Relaxed structures: Pnna BiTaO4(010) on Pmc21 AlInN2(010) [wurtzite (10-10)]

2 cells of BiTaO4(010) on 3 of AlInN2(010), with [100] along [001]; the film is strained by −0.6% and −4.7% in the plane and +1.4% along its normal. The learned potential PET-MAD placed the film on the substrate, for up to three pairs of terminations. DFT then relaxed up to 6 Å on each side of the interface, with the rest of the substrate held and the rest of the film rigid, and the same atoms of each slab alone.

The interface (24 Al, 16 Bi, 24 In, 48 N, 64 O and 16 Ta atoms), relaxed in r2SCAN+rVV10:
192
Lattice="0 5.3682 0 -9.8641 0 0 0 0 60.48" pbc="T T F"
N -6.577 3.134 7.565
N -3.288 3.134 7.565
N 0 3.134 7.565
In -6.578 5.17 7.723
In -3.29 5.17 7.723
In -0.002 5.17 7.723
Al -8.22 2.661 8.348
Al -4.932 2.661 8.348
Al -1.644 2.661 8.348
N -8.222 0.783 8.587
N -4.934 0.783 8.587
N -1.646 0.783 8.587
N -8.221 3.475 10.113
N -4.933 3.475 10.113
N -1.645 3.475 10.113
Al -8.22 5.346 10.328
Al -4.932 5.346 10.328
Al -1.644 5.346 10.328
N -6.577 0.509 11.143
N -3.289 0.509 11.143
N -0.001 0.509 11.143
In -6.577 2.694 11.207
In -3.289 2.694 11.207
In -0.001 2.694 11.207
In -6.576 5.364 13.238
In -3.288 5.364 13.238
In 0 5.364 13.238
N -6.576 3.183 13.317
N -3.288 3.183 13.317
N 0 3.183 13.317
Al -8.22 2.673 14.181
Al -4.932 2.673 14.181
Al -1.644 2.673 14.181
N -8.22 0.796 14.333
N -4.932 0.796 14.333
N -1.644 0.796 14.333
N -8.22 3.481 15.877
N -4.932 3.481 15.877
N -1.644 3.481 15.877
Al -8.22 5.357 16.03
Al -4.932 5.357 16.03
Al -1.644 5.357 16.03
N -6.576 0.499 16.893
N -3.288 0.499 16.893
N 0 0.499 16.893
In -6.576 2.68 16.973
In -3.288 2.68 16.973
In 0 2.68 16.973
In -6.576 5.364 19
In -3.288 5.364 19
In 0 5.364 19
N -6.576 3.183 19.08
N -3.288 3.183 19.08
N 0 3.183 19.08
Al -8.22 2.673 19.943
Al -4.932 2.673 19.943
Al -1.644 2.673 19.943
N -8.22 0.796 20.096
N -4.932 0.796 20.096
N -1.644 0.796 20.096
N -8.22 3.481 21.639
N -4.932 3.481 21.639
N -1.644 3.481 21.639
Al -8.22 5.357 21.792
Al -4.932 5.357 21.792
Al -1.644 5.357 21.792
N -6.576 0.499 22.655
N -3.288 0.499 22.655
N 0 0.499 22.655
In -6.576 2.68 22.735
In -3.288 2.68 22.735
In 0 2.68 22.735
In -6.545 5.354 24.727
In -0.018 5.36 24.73
In -3.296 5.363 24.775
N -9.859 3.188 24.852
N -6.547 3.187 24.855
N -3.305 3.18 24.872
N -8.21 0.801 25.713
Al -8.19 2.671 25.691
Al -1.649 2.662 25.699
N -1.639 0.788 25.822
Al -4.94 2.648 25.775
N -4.946 0.768 25.859
Al -8.209 0.024 27.389
N -8.166 3.488 27.425
N -1.638 3.477 27.43
Al -1.591 5.367 27.547
N -4.946 3.432 27.553
Al -4.99 5.343 27.574
N -9.792 0.534 28.287
N -6.655 0.525 28.332
N -3.279 0.495 28.265
In -9.837 2.607 28.368
In -3.231 2.611 28.541
In -6.593 2.649 28.695
Bi -8.001 0.053 30.281
Bi -3.358 5.361 30.478
O -7.513 2.125 30.639
O -2.822 2.123 30.662
O -1.366 4.71 30.842
O -6.094 4.577 30.91
O -9.553 1.154 32.068
O -8.935 3.944 32.14
O -4.671 1.156 32.263
O -4 3.959 32.42
Ta -0.717 4.962 32.636
Ta -3.149 2.346 32.737
Ta -8.13 2.35 32.699
Ta -5.7 4.949 32.764
O -7.232 0.617 33.176
O -2.215 0.631 33.211
O -6.528 3.241 33.349
O -1.51 3.239 33.253
O -8.824 2.279 34.532
O -3.82 2.294 34.602
O 0 4.954 34.577
O -5.019 4.994 34.673
Bi -8.211 0.363 35.701
Bi -3.279 0.363 35.701
Bi -5.553 3.043 35.706
Bi -0.621 3.043 35.706
O -9.733 1.232 36.896
O -4.801 1.232 36.896
O -8.965 3.92 36.897
O -4.033 3.92 36.897
O -6.836 2.467 37.994
O -1.904 2.467 37.994
O -6.927 5.152 37.997
O -1.995 5.152 37.997
Ta -5.643 1.017 38.692
Ta -0.711 1.017 38.692
Ta -8.114 3.702 38.684
Ta -3.182 3.702 38.684
O -9.314 2.396 39.389
O -4.382 2.396 39.389
O -9.381 5.08 39.398
O -4.449 5.08 39.398
O -6.489 1.268 40.48
O -1.557 1.268 40.48
O -7.278 3.947 40.482
O -2.346 3.947 40.482
Bi -8.02 0.395 41.662
Bi -3.088 0.395 41.662
Bi -5.743 3.078 41.662
Bi -0.811 3.078 41.662
O -7.265 2.205 42.855
O -2.333 2.205 42.855
O -6.497 4.885 42.855
O -1.565 4.885 42.855
O -9.317 0.984 43.95
O -4.385 0.984 43.95
O -9.379 3.669 43.951
O -4.447 3.669 43.951
Ta -8.113 2.42 44.645
Ta -3.181 2.42 44.645
Ta -5.651 5.104 44.646
Ta -0.719 5.104 44.646
O -6.868 1.026 45.347
O -1.936 1.026 45.347
O -6.895 3.708 45.35
O -1.963 3.708 45.35
O -8.952 2.175 46.441
O -4.02 2.175 46.441
O -9.744 4.863 46.441
O -4.812 4.863 46.441
Bi -8.211 0.363 47.619
Bi -3.279 0.363 47.619
Bi -5.553 3.043 47.624
Bi -0.621 3.043 47.624
O -9.792 1.175 48.826
O -4.86 1.175 48.826
O -8.873 3.866 48.759
O -3.941 3.866 48.759
O -6.62 2.716 49.945
O -1.688 2.716 49.945
O -7.221 0.125 49.986
O -2.289 0.125 49.986
Ta -8.01 3.795 50.582
Ta -3.078 3.795 50.582
Ta -5.68 1.04 50.685
Ta -0.748 1.04 50.685
O -9.165 2.371 51.251
O -4.233 2.371 51.251
O -9.681 4.852 51.287
O -4.749 4.852 51.287
O -7.286 4.062 52.348
O -2.354 4.062 52.348
O -6.29 1.5 52.428
O -1.358 1.5 52.428
Bi -5.42 3.367 52.92
Bi -0.487 3.367 52.92

The strained slab of Pnna BiTaO4(010) alone (16 Bi, 64 O and 16 Ta atoms), relaxed in r2SCAN+rVV10:
96
Lattice="0 5.3682 0 -9.8641 0 0 0 0 35.84" pbc="T T F"
Bi -8.14 0.694 6.608
Bi -3.208 0.694 6.608
O -7.604 2.599 7.197
O -2.672 2.599 7.197
O -6.337 0.021 7.272
O -1.405 0.021 7.272
O -8.965 0.842 8.531
O -4.033 0.842 8.531
O -9.706 3.624 8.63
O -4.774 3.624 8.63
Ta -8.138 2.715 9.083
Ta -3.206 2.715 9.083
Ta -5.718 5.309 9.127
Ta -0.786 5.309 9.127
O -6.58 1.534 9.72
O -1.648 1.534 9.721
O -7.215 4.227 9.768
O -2.283 4.227 9.768
O -8.857 2.232 10.889
O -3.925 2.232 10.889
O -4.949 4.97 10.954
O -0.018 4.97 10.954
Bi -8.206 0.365 12.027
Bi -3.274 0.365 12.027
Bi -5.548 3.045 12.031
Bi -0.616 3.045 12.031
O -9.728 1.234 13.221
O -4.796 1.234 13.221
O -8.96 3.922 13.223
O -4.028 3.922 13.223
O -6.831 2.469 14.319
O -1.899 2.469 14.319
O -6.922 5.154 14.322
O -1.99 5.154 14.322
Ta -5.638 1.019 15.017
Ta -0.706 1.019 15.017
Ta -8.108 3.704 15.009
Ta -3.176 3.704 15.009
O -9.309 2.398 15.714
O -4.377 2.398 15.714
O -9.376 5.082 15.723
O -4.444 5.082 15.723
O -6.484 1.27 16.805
O -1.552 1.27 16.805
O -7.273 3.949 16.807
O -2.341 3.949 16.807
Bi -8.015 0.397 17.987
Bi -3.083 0.397 17.987
Bi -5.738 3.08 17.987
Bi -0.806 3.08 17.987
O -7.26 2.207 19.18
O -2.328 2.207 19.18
O -6.492 4.887 19.18
O -1.56 4.887 19.18
O -9.312 0.986 20.276
O -4.38 0.986 20.276
O -9.374 3.671 20.276
O -4.442 3.671 20.276
Ta -8.108 2.422 20.971
Ta -3.176 2.422 20.971
Ta -5.646 5.105 20.971
Ta -0.714 5.105 20.971
O -6.863 1.028 21.672
O -1.931 1.028 21.672
O -6.89 3.709 21.675
O -1.958 3.709 21.675
O -8.947 2.177 22.766
O -4.015 2.177 22.766
O -9.739 4.865 22.766
O -4.807 4.865 22.766
Bi -8.206 0.365 23.945
Bi -3.274 0.365 23.945
Bi -5.548 3.045 23.949
Bi -0.616 3.045 23.949
O -8.868 3.868 25.084
O -3.936 3.868 25.084
O -9.787 1.177 25.151
O -4.855 1.177 25.151
O -7.216 0.127 26.311
O -2.284 0.127 26.311
O -6.615 2.718 26.27
O -1.683 2.718 26.27
Ta -8.005 3.797 26.907
Ta -3.072 3.797 26.907
Ta -5.675 1.042 27.01
Ta -0.743 1.042 27.01
O -9.16 2.373 27.576
O -4.228 2.373 27.576
O -9.675 4.854 27.612
O -4.744 4.854 27.612
O -7.281 4.064 28.674
O -2.349 4.064 28.674
O -6.285 1.502 28.753
O -1.353 1.502 28.753
Bi -5.414 3.369 29.245
Bi -0.482 3.369 29.245
